Relaxed structures: I41/amd Sn(101) on I4/mcm V5Si3(101)

5 cells of Sn(101) on 2 of V5Si3(101), with [1-3-1] along [010]; the film is strained by +4.3% and −3.6% in the plane and +0.4% along its normal. The learned potential PET-MAD placed the film on the substrate, for up to three pairs of terminations. DFT then relaxed up to 6 Å on each side of the interface, with the rest of the substrate held and the rest of the film rigid, and the same atoms of each slab alone.

The strained slab of I41/amd Sn(101) alone (Sn50), relaxed in r2SCAN+rVV10:
50
Lattice="-6.2237 6.9644 0 -7.7932 -6.9644 0 0 0 25.6" pbc="T T F"
Sn -4.232 -1.96 7.341
Sn -8.28 -0.567 7.342
Sn -12.328 0.826 7.341
Sn -2.359 2.219 7.341
Sn -6.407 3.612 7.341
Sn -6.918 -3.246 7.45
Sn -10.966 -1.854 7.452
Sn -0.996 -0.461 7.453
Sn -5.044 0.932 7.452
Sn -9.093 2.325 7.451
Sn -8.583 -3.977 9.844
Sn -2.663 -1.191 9.844
Sn -6.711 0.202 9.845
Sn -10.759 1.594 9.844
Sn -4.839 4.38 9.844
Sn -5.457 -2.522 10.196
Sn -9.504 -1.129 10.197
Sn -13.552 0.264 10.197
Sn -3.583 1.657 10.197
Sn -7.632 3.05 10.197
Sn -7.277 -3.388 12.503
Sn -11.325 -1.996 12.503
Sn -1.357 -0.603 12.503
Sn -5.405 0.79 12.503
Sn -9.453 2.183 12.503
Sn -4.045 -1.89 13.08
Sn -8.093 -0.497 13.08
Sn -12.141 0.896 13.08
Sn -2.172 2.288 13.08
Sn -6.22 3.681 13.08
Sn -7.739 -6.877 15.478
Sn -5.867 -2.699 15.478
Sn -9.915 -1.306 15.478
Sn -3.994 1.48 15.478
Sn -8.042 2.873 15.478
Sn -8.627 -4.005 15.791
Sn -2.706 -1.22 15.791
Sn -6.754 0.173 15.791
Sn -10.802 1.566 15.791
Sn -4.882 4.352 15.791
Sn -4.41 -2.033 18.178
Sn -8.458 -0.64 18.178
Sn -12.506 0.753 18.178
Sn -2.537 2.146 18.178
Sn -6.585 3.539 18.178
Sn -7.142 -3.327 18.416
Sn -11.19 -1.934 18.416
Sn -1.221 -0.541 18.416
Sn -5.269 0.852 18.416
Sn -9.317 2.244 18.416

The interface (Si36Sn50V60), relaxed in r2SCAN+rVV10:
146
Lattice="-6.2237 6.9644 0 -7.7932 -6.9644 0 0 0 38.4" pbc="T T F"
V -8.282 -4.001 6.923
V -7.497 2.963 6.923
Si -10.568 -3.152 7.115
Si -3.56 -3.152 7.115
Si -11.204 0.444 7.119
Si -4.196 0.444 7.119
V -7.421 -6.434 7.299
V -6.636 0.53 7.299
V -9.227 -1.072 7.38
V -2.218 -1.072 7.38
Si -6.976 -2.038 7.557
Si -6.191 4.926 7.557
V -5.834 -4.268 7.656
V -5.049 2.697 7.656
V -9.174 1.509 8.075
V -2.166 1.509 8.075
V -11.8 -1.522 8.586
V -4.791 -1.522 8.586
Si -7.813 -4.914 9.199
V -9.02 -2.743 9.215
Si -7.028 2.05 9.199
V -8.235 4.221 9.215
V -7.376 -0.348 9.326
V -6.592 6.616 9.326
Si -10.44 3.165 9.396
Si -3.432 3.165 9.396
V -11.817 1.045 9.579
V -4.808 1.045 9.579
Si -9.859 -0.47 9.784
Si -2.85 -0.47 9.784
V -6.49 -3.02 10.086
V -5.706 3.944 10.086
V -9.028 1.638 10.796
V -2.019 1.638 10.796
Si -12.705 -0.916 11.112
Si -5.696 -0.916 11.112
V -10.728 -2.381 11.388
V -3.72 -2.381 11.388
Si -5.046 -4.487 11.495
V -8.146 -1.03 11.482
Si -4.261 2.477 11.495
V -7.361 5.934 11.482
V -7.307 -5.597 11.621
V -6.522 1.367 11.621
Si -8.551 -3.459 11.828
Si -7.766 3.506 11.828
V -10.727 0.125 12.212
V -3.719 0.125 12.212
V -6.374 -2.881 12.836
V -5.59 4.083 12.836
Si -8.551 0.675 13.255
Si -1.543 0.674 13.252
V -9.797 2.825 13.477
V -2.788 2.825 13.463
Si -5.842 -5.218 13.568
V -8.921 -1.754 13.601
Si -5.065 1.734 13.562
V -8.149 5.208 13.603
V -13.371 -0.384 13.685
V -6.363 -0.39 13.69
Si -11.372 -1.85 13.929
Si -4.376 -1.856 13.954
V -8.092 -4.394 14.308
V -7.317 2.567 14.31
V -10.603 0.282 14.913
V -3.594 0.276 14.916
Si -7.253 -2.319 15.37
Si -6.482 4.631 15.371
V -5.248 -3.81 15.522
V -4.461 3.156 15.467
Si -6.665 -5.893 15.649
V -9.732 -2.439 15.745
Si -5.885 1.067 15.659
V -8.07 -0.045 15.829
V -1.071 -0.049 15.79
V -8.959 4.514 15.764
Si -2.295 2.113 16.006
Si -9.327 2.101 16.061
V -12.276 -1.204 16.355
V -5.286 -1.19 16.425
V -7.934 -4.298 17.042
V -7.164 2.668 17.042
Si -10.117 -0.611 17.269
Si -3.095 -0.616 17.289
V -11.387 1.507 17.503
V -4.329 1.516 17.456
Si -5.174 3.849 17.73
Si -5.961 -3.119 17.83
Si -13.555 0.341 17.819
V -10.544 -3.251 17.926
V -7.96 -1.618 17.884
Si -6.501 0.423 17.913
V -7.186 5.283 17.878
V -9.731 3.737 17.995
V -8.816 1.12 18.435
V -1.78 1.15 18.395
Sn -8.549 -3.606 19.83
Sn -7.601 3.247 19.852
Sn -9.978 -0.958 20.034
Sn -2.596 -0.905 20.115
Sn -3.865 2.024 20.099
Sn -10.752 2.127 20.197
Sn -5.284 -1.955 20.304
Sn -4.959 4.836 20.307
Sn -7.199 -6.116 20.447
Sn -7.286 0.198 20.626
Sn -8.226 -3.539 22.914
Sn -3.342 2.029 23.024
Sn -7.476 3.322 23.012
Sn -9.434 -0.8 23.129
Sn -2.242 -0.811 23.086
Sn -10.173 2.116 23.15
Sn -12.121 -2.084 23.243
Sn -5.515 -2.324 23.323
Sn -6.013 0.724 23.312
Sn -7.427 -6.449 23.432
Sn -9.653 -4.265 25.654
Sn -3.732 -1.479 25.654
Sn -7.78 -0.086 25.654
Sn -11.828 1.307 25.654
Sn -5.907 4.092 25.654
Sn -6.965 -2.978 26.231
Sn -11.013 -1.585 26.231
Sn -1.044 -0.192 26.231
Sn -5.092 1.201 26.231
Sn -9.14 2.594 26.231
Sn -5.142 -2.169 28.63
Sn -9.19 -0.776 28.63
Sn -13.239 0.617 28.63
Sn -3.27 2.01 28.63
Sn -7.318 3.402 28.63
Sn -8.303 -3.648 28.943
Sn -2.382 -0.862 28.943
Sn -6.431 0.531 28.943
Sn -10.479 1.924 28.943
Sn -4.558 4.709 28.943
Sn -6.6 -2.835 31.33
Sn -10.648 -1.442 31.33
Sn -0.679 -0.049 31.33
Sn -4.727 1.344 31.33
Sn -8.775 2.737 31.33
Sn -9.788 -4.326 31.567
Sn -3.867 -1.541 31.567
Sn -7.916 -0.148 31.567
Sn -11.964 1.245 31.567
Sn -6.043 4.031 31.567

The interface (Si36Sn50V60), relaxed in r2SCAN+rVV10:
146
Lattice="-6.2237 6.9644 0 -7.7932 -6.9644 0 0 0 38.4" pbc="T T F"
V -12.106 -1.633 6.751
V -5.097 -1.633 6.751
V -8.19 -4.049 7.293
V -7.405 2.916 7.293
Si -11.193 0.532 7.4
Si -4.185 0.532 7.4
Si -10.498 -3.228 7.522
Si -9.714 3.736 7.522
V -7.388 -6.491 7.75
V -6.604 0.473 7.75
V -9.318 -1.037 7.823
V -2.31 -1.037 7.823
V -5.819 -4.168 8.057
Si -7.077 -2.013 8.121
V -5.034 2.797 8.057
Si -6.292 4.952 8.121
V -9.167 1.495 8.543
V -2.159 1.495 8.543
V -11.813 -1.503 9.044
V -4.804 -1.503 9.044
Si -7.796 -4.89 9.601
Si -7.011 2.075 9.601
V -9.041 -2.736 9.715
V -8.257 4.229 9.715
V -7.396 -0.313 9.834
V -0.387 -0.313 9.834
Si -10.458 3.169 9.841
Si -3.45 3.169 9.841
V -11.812 1.055 9.993
V -4.803 1.055 9.993
Si -9.867 -0.459 10.262
Si -2.859 -0.459 10.262
V -6.517 -3.021 10.583
V -5.733 3.944 10.583
V -9.02 1.651 11.243
V -2.011 1.651 11.243
Si -12.706 -0.915 11.579
Si -5.698 -0.915 11.579
Si -5.047 -4.51 11.942
V -10.73 -2.393 11.852
V -3.721 -2.393 11.852
V -8.158 -1.028 11.942
V -1.15 -1.028 11.942
Si -4.262 2.455 11.942
V -7.301 -5.592 12.047
V -6.516 1.372 12.047
Si -8.551 -3.459 12.293
Si -7.766 3.506 12.293
V -10.727 0.125 12.678
V -3.719 0.125 12.678
V -6.374 -2.881 13.302
V -5.59 4.083 13.302
Si -8.549 0.684 13.706
Si -1.542 0.682 13.71
V -9.805 2.823 13.918
V -2.792 2.822 13.922
Si -12.069 1.73 14.023
Si -5.053 1.736 14.025
V -8.923 -1.747 14.064
V -13.376 -0.386 14.149
V -6.364 -0.385 14.147
V -8.136 5.217 14.065
Si -11.381 -1.857 14.4
Si -4.365 -1.853 14.393
V -8.083 -4.4 14.768
V -7.297 2.571 14.764
V -10.596 0.263 15.39
V -3.589 0.266 15.408
Si -7.247 -2.341 15.813
Si -6.456 4.629 15.807
V -5.249 -3.835 15.957
V -4.462 3.132 15.982
Si -6.664 -5.902 16.134
Si -5.876 1.074 16.121
V -9.733 -2.46 16.196
V -8.061 -0.068 16.241
V -8.945 4.507 16.195
V -1.058 -0.074 16.267
Si -9.293 2.099 16.401
Si -2.282 2.102 16.416
V -12.282 -1.219 16.828
V -5.269 -1.202 16.793
V -7.938 -4.291 17.533
V -7.175 2.676 17.502
Si -10.129 -0.675 17.779
Si -3.154 -0.716 17.825
V -11.366 1.507 17.962
V -4.38 1.501 17.981
Si -5.918 -3.076 18.223
V -7.94 -1.673 18.265
Si -13.506 0.336 18.334
Si -6.545 0.361 18.278
Si -5.14 3.845 18.275
V -7.132 5.317 18.256
V -10.462 -3.254 18.354
V -9.688 3.659 18.362
Sn -2.006 1.091 19.405
Sn -9.062 1.046 19.53
Sn -7.592 3.536 20.324
Sn -6.024 -4.889 20.484
Sn -8.566 -3.341 20.477
Sn -11.412 -1.781 20.502
Sn -6.816 -0.827 20.719
Sn -5.135 1.919 20.679
Sn -4.205 -2.15 20.815
Sn -6.4 6.221 20.977
Sn -8.753 2.031 22.929
Sn -3.336 -0.473 23.118
Sn -4.356 3.637 23.164
Sn -6.822 -6.076 23.3
Sn -9.566 -4.841 23.297
Sn -7.782 -1.932 23.317
Sn -10.497 -0.68 23.262
Sn -5.18 -3.527 23.354
Sn -6.133 0.656 23.455
Sn -7.197 4.675 23.566
Sn -8.63 -3.32 25.792
Sn -4.268 -1.927 25.792
Sn -9.56 0.859 25.792
Sn -5.198 2.252 25.792
Sn -6.129 6.43 25.792
Sn -6.118 -4.972 26.369
Sn -11.411 -2.186 26.369
Sn -7.049 -0.793 26.369
Sn -2.687 0.6 26.369
Sn -7.98 3.386 26.369
Sn -9.473 -4.644 28.768
Sn -5.111 -3.251 28.768
Sn -10.404 -0.466 28.768
Sn -6.042 0.927 28.768
Sn -6.972 5.106 28.768
Sn -7.865 -2.048 29.081
Sn -3.503 -0.655 29.081
Sn -13.158 0.738 29.081
Sn -8.796 2.131 29.081
Sn -4.434 3.524 29.081
Sn -5.936 -4.625 31.468
Sn -11.229 -1.839 31.468
Sn -6.867 -0.446 31.468
Sn -2.505 0.947 31.468
Sn -7.797 3.732 31.468
Sn -8.706 -3.448 31.705
Sn -4.344 -2.055 31.705
Sn -9.636 0.731 31.705
Sn -5.274 2.124 31.705
Sn -6.205 6.302 31.705
